Relaxed structures: SrMg5P4

Films of SrMg5P4 with (11-20) faces were cut to different thicknesses. Each has the bulk's composition, and bare surfaces. Indices refer to the conventional cell of the ordered crystal (P-3m1). The in-plane lattice was held at the bulk's, and all atoms relaxed.

SrMg5P4 (P-3m1), relaxed in r2SCAN+D3(BJ)-ATM:
{"group": "P-3m1", "cell": {"a": 4.203, "c": 13.717}, "sites": [["Mg", "1b", 0, 0, 0.5], ["Mg", "2d", "1/3", "2/3", 0.1976], ["Mg", "2d", "1/3", "2/3", 0.6658], ["P", "2d", "1/3", "2/3", 0.3899], ["P", "2d", "1/3", "2/3", 0.8587], ["Sr", "1a", 0, 0, 0]]}

The (11-20) surface of SrMg5P4 (P-3m1), 4.2 Å film, relaxed in HSE06:
20
Lattice="13.7598 0 0 0 7.3072 0 0 0 15.1049" pbc="T T F"
P 1.921 1.17 6.444
P 11.839 6.137 6.444
Mg 4.506 1.066 6.505
P 8.45 1.377 6.544
P 5.31 5.93 6.544
Mg 9.254 6.242 6.505
Sr 0 3.654 6.671
Mg 10.969 1.159 6.761
Mg 2.79 6.148 6.761
Mg 6.88 3.654 7.1
Mg 6.88 0 8.005
Mg 2.79 2.494 8.344
Mg 10.969 4.813 8.344
Sr 0 0 8.434
P 5.31 2.277 8.561
Mg 9.254 2.588 8.6
Mg 4.506 4.719 8.6
P 8.45 5.031 8.561
P 11.839 2.484 8.661
P 1.921 4.824 8.661

The (11-20) surface of SrMg5P4 (P-3m1), 4.2 Å film, relaxed in PBEsol:
20
Lattice="13.6525 0 0 0 7.2905 0 0 0 15.1049" pbc="T T F"
P 1.892 1.176 6.442
P 11.76 6.114 6.442
Mg 4.486 1.073 6.499
P 8.367 1.381 6.526
P 5.285 5.91 6.526
Mg 9.167 6.217 6.499
Mg 10.892 1.165 6.74
Sr 0 3.645 6.689
Mg 2.761 6.126 6.74
Mg 6.826 3.645 7.073
Mg 6.826 0 8.032
Sr 0 0 8.416
Mg 2.761 2.481 8.365
Mg 10.892 4.81 8.365
P 5.285 2.264 8.579
Mg 9.167 2.572 8.606
Mg 4.486 4.719 8.606
P 8.367 5.026 8.579
P 11.76 2.469 8.663
P 1.892 4.822 8.663

The (11-20) surface of SrMg5P4 (P-3m1), 4.2 Å film, relaxed in r2SCAN:
20
Lattice="13.7983 0 0 0 7.3116 0 0 0 15.1049" pbc="T T F"
P 1.931 1.164 6.448
P 11.867 6.147 6.448
Mg 4.516 1.061 6.503
P 8.477 1.381 6.549
P 5.321 5.931 6.549
Mg 9.282 6.251 6.503
Sr 0 3.656 6.665
Mg 10.998 1.166 6.758
Mg 2.801 6.146 6.758
Mg 6.899 3.656 7.103
Mg 6.899 0 8.002
Mg 2.801 2.49 8.347
Mg 10.998 4.822 8.347
Sr 0 0 8.44
P 5.321 2.275 8.556
Mg 9.282 2.595 8.602
Mg 4.516 4.716 8.602
P 8.477 5.036 8.556
P 11.867 2.491 8.656
P 1.931 4.82 8.656

The (11-20) surface of SrMg5P4 (P-3m1), 4.2 Å film, relaxed in r2SCAN+D3(BJ)-ATM:
20
Lattice="13.7169 0 0 0 7.2792 0 0 0 15.1049" pbc="T T F"
P 1.921 1.159 6.442
P 11.796 6.12 6.442
Mg 4.503 1.056 6.496
P 8.417 1.387 6.539
P 5.3 5.892 6.539
Mg 9.214 6.224 6.496
Sr 0 3.64 6.659
Mg 10.93 1.169 6.754
Mg 2.787 6.11 6.754
Mg 6.858 3.64 7.09
Mg 6.858 0 8.015
Sr 0 0 8.445
Mg 2.787 2.47 8.351
Mg 10.93 4.809 8.351
P 5.3 2.252 8.566
Mg 9.214 2.584 8.609
Mg 4.503 4.695 8.609
P 8.417 5.027 8.566
P 11.796 2.48 8.663
P 1.921 4.799 8.663

The (11-20) surface of SrMg5P4 (P-3m1), 6.3 Å film, relaxed in HSE06:
30
Lattice="13.7598 0 0 0 7.3072 0 0 0 17.2098" pbc="T T F"
P 2.083 1.241 6.373
P 11.677 6.066 6.373
Mg 4.659 1.024 6.509
P 8.376 1.414 6.477
Sr 0 3.654 6.491
P 5.384 5.894 6.477
Mg 9.101 6.283 6.509
Mg 10.918 1.102 6.669
Mg 2.842 6.205 6.669
Mg 6.88 3.654 6.951
Sr 0 0 8.605
Mg 6.88 0 8.605
Mg 2.697 2.278 8.605
P 5.313 2.37 8.605
Mg 9.192 2.473 8.605
P 11.903 2.514 8.605
P 1.857 4.793 8.605
Mg 4.568 4.834 8.605
P 8.447 4.937 8.605
Mg 11.063 5.029 8.605
Mg 6.88 3.654 10.259
Mg 10.918 1.102 10.54
Mg 2.842 6.205 10.54
Mg 4.659 1.024 10.701
P 8.376 1.414 10.733
Sr 0 3.654 10.718
P 5.384 5.894 10.733
Mg 9.101 6.283 10.701
P 2.083 1.241 10.837
P 11.677 6.066 10.837

The (11-20) surface of SrMg5P4 (P-3m1), 6.3 Å film, relaxed in PBEsol:
30
Lattice="13.6525 0 0 0 7.2905 0 0 0 17.2098" pbc="T T F"
P 2.048 1.251 6.371
P 11.604 6.039 6.371
Mg 4.64 1.043 6.49
P 8.287 1.402 6.47
Sr 0 3.645 6.512
P 5.366 5.889 6.47
Mg 9.012 6.248 6.49
Mg 10.839 1.097 6.658
Mg 2.814 6.194 6.658
Mg 6.826 3.645 6.933
Sr 0 0 8.605
Mg 6.826 0 8.605
Mg 2.671 2.274 8.605
P 5.277 2.365 8.605
Mg 9.112 2.461 8.605
P 11.821 2.502 8.605
P 1.831 4.789 8.605
Mg 4.54 4.83 8.605
P 8.376 4.926 8.605
Mg 10.981 5.017 8.605
Mg 6.826 3.645 10.276
Mg 10.839 1.097 10.552
Mg 2.814 6.194 10.552
Mg 4.64 1.043 10.72
P 8.287 1.402 10.739
Sr 0 3.645 10.698
P 5.366 5.889 10.739
Mg 9.012 6.248 10.72
P 2.048 1.251 10.839
P 11.604 6.039 10.839

The (11-20) surface of SrMg5P4 (P-3m1), 6.3 Å film, relaxed in r2SCAN:
30
Lattice="13.7983 0 0 0 7.3116 0 0 0 17.2098" pbc="T T F"
P 2.088 1.237 6.38
P 11.71 6.075 6.38
Mg 4.666 1.024 6.506
P 8.407 1.416 6.482
Sr 0 3.656 6.483
P 5.391 5.895 6.482
Mg 9.132 6.287 6.506
Mg 10.949 1.11 6.662
Mg 2.85 6.202 6.662
Mg 6.899 3.656 6.951
Sr 0 0 8.605
Mg 6.899 0 8.605
Mg 2.708 2.283 8.605
P 5.326 2.368 8.605
Mg 9.226 2.483 8.605
P 11.93 2.517 8.605
P 1.868 4.795 8.605
Mg 4.573 4.828 8.605
P 8.472 4.944 8.605
Mg 11.091 5.028 8.605
Mg 6.899 3.656 10.259
Mg 10.949 1.11 10.548
Mg 2.85 6.202 10.548
Mg 4.666 1.024 10.703
P 8.407 1.416 10.728
Sr 0 3.656 10.726
P 5.391 5.895 10.728
Mg 9.132 6.287 10.703
P 2.088 1.237 10.83
P 11.71 6.075 10.83

The (11-20) surface of SrMg5P4 (P-3m1), 6.3 Å film, relaxed in r2SCAN+D3(BJ)-ATM:
30
Lattice="13.7169 0 0 0 7.2792 0 0 0 17.2098" pbc="T T F"
P 2.075 1.233 6.379
P 11.642 6.046 6.379
Mg 4.653 1.024 6.501
P 8.346 1.415 6.481
Sr 0 3.64 6.481
P 5.371 5.865 6.481
Mg 9.064 6.255 6.501
Mg 10.882 1.108 6.661
Mg 2.835 6.172 6.661
Mg 6.858 3.64 6.949
Sr 0 0 8.605
Mg 6.858 0 8.605
Mg 2.693 2.27 8.605
P 5.298 2.351 8.605
Mg 9.167 2.475 8.605
P 11.858 2.505 8.605
P 1.858 4.774 8.605
Mg 4.55 4.804 8.605
P 8.419 4.928 8.605
Mg 11.024 5.01 8.605
Mg 6.858 3.64 10.261
Mg 10.882 1.108 10.549
Mg 2.835 6.172 10.549
Mg 4.653 1.024 10.709
P 8.346 1.415 10.729
Sr 0 3.64 10.729
P 5.371 5.865 10.729
Mg 9.064 6.255 10.709
P 2.075 1.233 10.831
P 11.642 6.046 10.831

The (11-20) surface of SrMg5P4 (P-3m1), 8.4 Å film, relaxed in HSE06:
40
Lattice="13.7598 0 0 0 7.3072 0 0 0 19.3147" pbc="T T F"
P 2.044 1.219 6.358
P 11.716 6.088 6.358
Mg 4.607 1.069 6.508
Sr 0 3.654 6.491
Mg 9.153 6.238 6.508
P 8.36 1.371 6.57
P 5.4 5.936 6.57
Mg 10.898 1.113 6.696
Mg 2.861 6.194 6.696
Mg 6.88 3.654 7.042
Sr 0 0 8.424
Mg 6.88 0 8.408
Mg 2.658 2.351 8.53
Mg 11.102 4.956 8.53
P 5.293 2.363 8.578
P 11.893 2.499 8.561
P 1.867 4.808 8.561
P 8.467 4.944 8.578
Mg 9.211 2.504 8.653
Mg 4.549 4.803 8.653
Mg 4.549 1.15 10.662
P 8.467 1.29 10.737
P 5.293 6.017 10.737
Mg 9.211 6.158 10.662
P 1.867 1.154 10.754
Mg 11.102 1.303 10.785
Mg 2.658 6.005 10.785
P 11.893 6.153 10.754
Sr 0 3.654 10.891
Mg 6.88 3.654 10.906
Mg 6.88 0 12.272
Mg 2.861 2.54 12.619
Mg 10.898 4.767 12.619
P 5.4 2.283 12.745
P 8.36 5.025 12.745
Sr 0 0 12.824
Mg 9.153 2.584 12.807
Mg 4.607 4.723 12.807
P 11.716 2.435 12.957
P 2.044 4.873 12.957

The (11-20) surface of SrMg5P4 (P-3m1), 8.4 Å film, relaxed in PBEsol:
40
Lattice="13.6525 0 0 0 7.2905 0 0 0 19.3147" pbc="T T F"
P 2.027 1.233 6.369
P 11.626 6.058 6.369
Mg 4.609 1.081 6.521
Sr 0 3.645 6.51
Mg 9.043 6.209 6.521
P 8.265 1.364 6.57
P 5.388 5.926 6.57
Mg 10.816 1.108 6.677
Mg 2.836 6.182 6.677
Mg 6.826 3.645 7.022
Sr 0 0 8.426
Mg 6.826 0 8.498
Mg 2.63 2.35 8.547
Mg 11.023 4.94 8.547
P 5.267 2.37 8.609
Mg 9.151 2.494 8.64
P 11.825 2.485 8.558
P 1.828 4.805 8.558
Mg 4.502 4.796 8.64
P 8.386 4.92 8.609
Mg 4.502 1.151 10.675
P 8.386 1.275 10.706
P 5.267 6.016 10.706
Mg 9.151 6.139 10.675
P 1.828 1.16 10.756
Mg 11.023 1.295 10.767
Mg 6.826 3.645 10.817
Mg 2.63 5.995 10.767
P 11.825 6.13 10.756
Sr 0 3.645 10.889
Mg 6.826 0 12.292
Mg 2.836 2.537 12.638
Mg 10.816 4.753 12.638
P 5.388 2.281 12.745
P 8.265 5.01 12.745
Sr 0 0 12.804
Mg 9.043 2.564 12.794
Mg 4.609 4.727 12.794
P 11.626 2.413 12.945
P 2.027 4.878 12.945

The (11-20) surface of SrMg5P4 (P-3m1), 8.4 Å film, relaxed in r2SCAN:
40
Lattice="13.7983 0 0 0 7.3116 0 0 0 19.3147" pbc="T T F"
P 2.052 1.217 6.364
P 11.747 6.095 6.364
Mg 4.616 1.07 6.508
Sr 0 3.656 6.482
Mg 9.182 6.242 6.508
P 8.391 1.371 6.574
P 5.408 5.94 6.574
Mg 10.929 1.12 6.687
Mg 2.869 6.192 6.687
Mg 6.899 3.656 7.047
Sr 0 0 8.424
Mg 6.899 0 8.407
Mg 2.667 2.354 8.532
Mg 11.132 4.957 8.532
P 5.301 2.364 8.579
P 11.922 2.501 8.56
P 1.876 4.811 8.56
P 8.497 4.947 8.579
Mg 9.244 2.508 8.652
Mg 4.554 4.803 8.652
Mg 4.554 1.147 10.663
P 8.497 1.291 10.735
P 5.301 6.02 10.735
Mg 9.244 6.164 10.663
P 1.876 1.155 10.755
Mg 11.132 1.302 10.783
Mg 2.667 6.01 10.783
P 11.922 6.157 10.755
Sr 0 3.656 10.89
Mg 6.899 3.656 10.908
Mg 6.899 0 12.267
Mg 2.869 2.536 12.628
Mg 10.929 4.775 12.628
P 5.408 2.284 12.741
P 8.391 5.027 12.741
Sr 0 0 12.833
Mg 9.182 2.586 12.807
Mg 4.616 4.725 12.807
P 11.747 2.439 12.951
P 2.052 4.872 12.951

The (11-20) surface of SrMg5P4 (P-3m1), 8.4 Å film, relaxed in r2SCAN+D3(BJ)-ATM:
40
Lattice="13.7169 0 0 0 7.2792 0 0 0 19.3147" pbc="T T F"
P 2.052 1.217 6.368
P 11.665 6.062 6.368
Mg 4.62 1.067 6.52
Sr 0 3.64 6.48
Mg 9.097 6.212 6.52
P 8.322 1.371 6.578
P 5.395 5.908 6.578
Mg 10.857 1.116 6.682
Mg 2.86 6.163 6.682
Mg 6.858 3.64 7.048
Sr 0 0 8.426
Mg 6.858 0 8.466
Mg 2.653 2.343 8.54
Mg 11.064 4.936 8.54
P 5.278 2.357 8.6
Mg 9.193 2.497 8.648
P 11.855 2.487 8.56
P 1.862 4.792 8.56
Mg 4.524 4.782 8.648
P 8.439 4.922 8.6
Mg 4.524 1.143 10.667
P 8.439 1.282 10.714
P 5.278 5.997 10.714
Mg 9.193 6.136 10.667
P 1.862 1.153 10.755
Mg 11.064 1.296 10.775
Mg 6.858 3.64 10.849
Mg 2.653 5.983 10.775
P 11.855 6.126 10.755
Sr 0 3.64 10.888
Mg 6.858 0 12.266
Mg 2.86 2.524 12.633
Mg 10.857 4.755 12.633
P 5.395 2.268 12.737
P 8.322 5.011 12.737
Sr 0 0 12.834
Mg 9.097 2.573 12.794
Mg 4.62 4.707 12.794
P 11.665 2.422 12.947
P 2.052 4.857 12.947
